Relaxed structures: In0.75Al0.25As/In0.6875Al0.3125As0.875Sb0.125 on In0.875Al0.125As(001)

Each layer is strained to the substrate's lattice, and an alloy is one quasirandom cell.

Bulk In0.6875Al0.3125As0.875Sb0.125, strained in its (001) plane (5 Al, 14 As, 11 In and 2 Sb atoms), relaxed in r2SCAN+rVV10:
32
Lattice="8.5334 0 0 0 8.5334 0 0 0 11.9614" pbc="T T T"
Al 4.153 4.26 0.568
In 4.245 0.012 0.668
In 0.115 4.341 0.676
In 0.012 8.465 0.76
Sb 6.294 4.284 2.121
As 2.263 4.271 2.155
As 6.388 8.512 2.25
As 2.142 8.522 2.271
In 2.131 2.165 3.736
In 6.42 2.091 3.813
In 2.145 6.363 3.769
In 6.406 6.438 3.851
As 4.245 2.12 5.278
As 4.252 6.409 5.313
As 0.037 2.232 5.352
As 0.026 6.304 5.387
In 0.036 0.02 6.834
In 4.231 0.002 6.806
Al 0.021 4.249 6.807
In 4.245 4.26 6.79
As 6.481 4.182 8.198
As 6.371 0.083 8.311
As 2.049 4.279 8.289
As 2.162 8.52 8.401
Al 2.219 2.152 9.621
Al 6.289 2.169 9.629
Al 2.136 6.383 9.69
In 6.392 6.364 9.711
Sb 8.529 2.114 11.027
As 4.24 2.226 11.07
As 4.147 6.315 11.145
As 0.113 6.425 11.085

A superlattice of the two layers (11 Al, 45 As, 37 In and 3 Sb atoms), relaxed in r2SCAN:
96
Lattice="8.5334 0 0 0 8.5334 0 0 0 35.6871" pbc="T T T"
In 0.008 4.272 0.748
Al 4.268 4.261 0.748
In 0.036 8.525 0.74
In 4.247 0.007 0.757
As 2.251 4.275 2.174
As 6.292 4.268 2.154
As 6.402 8.528 2.227
As 2.147 8.52 2.293
In 6.345 2.148 3.714
In 2.199 2.16 3.738
In 6.345 6.381 3.725
In 2.203 6.368 3.785
As 8.53 2.146 5.145
As 8.516 6.389 5.187
As 4.279 2.134 5.353
As 4.303 6.397 5.397
Al 4.288 0.019 6.683
In 8.507 0.02 6.674
Al 4.29 4.247 6.68
In 8.505 4.248 6.676
As 2.241 0 8.045
As 2.233 4.266 8.022
As 6.283 0.101 8.14
As 6.295 4.165 8.116
Al 6.345 2.15 9.548
In 6.344 6.386 9.548
In 2.185 2.146 9.557
In 2.193 6.387 9.558
As 8.426 2.128 10.89
As 4.375 2.236 11.044
As 8.529 6.409 10.988
As 4.274 6.301 11.148
In 4.3 0.029 12.493
In 8.49 0.028 12.486
Al 4.285 4.242 12.497
In 8.508 4.241 12.461
As 2.137 0.022 13.948
As 2.227 4.237 13.866
As 6.298 4.258 13.921
As 6.384 0.005 14.059
In 2.173 6.383 15.411
In 2.167 2.145 15.464
In 6.35 2.177 15.526
In 6.347 6.354 15.508
As 0.016 2.131 16.945
As 0.024 6.402 16.913
As 4.23 2.206 17.094
As 4.223 6.327 17.068
In 0.095 4.277 18.422
Al 4.154 4.273 18.435
In 8.532 8.523 18.467
In 4.257 8.527 18.571
As 2.22 4.278 19.941
Sb 6.316 4.27 19.932
As 2.086 8.522 20.05
As 6.437 8.529 20.057
In 2.12 2.165 21.511
In 2.107 6.367 21.548
In 6.429 2.091 21.625
In 6.441 6.44 21.629
As 4.235 2.12 23.048
As 4.252 6.411 23.047
As 0.046 2.235 23.143
As 0.026 6.306 23.189
In 4.241 4.271 24.541
In 0.038 0.024 24.608
Al 0.023 4.249 24.581
In 4.229 8.526 24.557
As 6.48 4.183 25.945
As 2.048 4.283 26.043
As 6.367 0.081 26.06
As 2.167 8.517 26.154
Al 2.218 2.152 27.356
Al 6.293 2.169 27.363
Al 2.132 6.384 27.433
In 6.401 6.363 27.453
Sb 8.532 2.105 28.765
As 4.243 2.232 28.775
As 0.117 6.436 28.835
As 4.148 6.31 28.857
Al 4.155 4.257 30.227
In 4.248 0.018 30.301
In 0.125 4.338 30.362
In 0.018 8.47 30.483
As 2.283 4.261 31.816
Sb 6.288 4.283 31.772
As 2.195 8.532 31.94
As 6.344 8.512 31.91
In 2.191 2.168 33.412
In 2.217 6.359 33.409
In 6.373 2.093 33.458
In 6.343 6.434 33.496
As 0.028 2.135 34.906
As 0.034 6.395 34.888
As 4.265 2.23 35.03
As 4.253 6.303 35.061
